Relaxed surfaces of Sr3CaHf4O12 (Pm)

Miller indices refer to the conventional cell with roughly a = 5.8 Å, b = 8.2 Å, c = 5.8 Å, beta = 90.0°. A slab's termination, or an adsorbate's site, needn't be the most stable one. Unless it was free, the lattice is the bulk crystal's, which may come from another functional.

A (010) slab with N added as an adsorbate (CaHf4NO12Sr3, net moment 1 μB), relaxed in RPBE with the first 10 atoms held:
21
Lattice="5.8067 0 0 -0.0085 5.8787 0 0 0 22.0011" pbc="T T F"
O 1.409 4.643 6.585
O 1.583 1.704 6.705
Hf 2.888 0.118 6.959
Hf 0.109 3.081 6.961
O 4.467 1.561 7.19
O 4.333 4.5 7.201
Sr 0.005 0.003 8.923
O 2.539 0.21 8.923
Sr 2.991 2.905 8.923
O 0.457 3.24 8.923
O 4.632 1.401 10.737
O 4.161 4.301 10.734
Hf 0.046 3.123 10.963
Hf 2.953 0.155 11.122
O 1.699 1.861 11.317
O 1.219 4.797 11.456
Ca 5.723 0.482 12.889
O 3.477 5.85 13.034
O 5.411 2.863 13.122
Sr 2.882 3.344 13.141
N 0.613 2.48 14.049
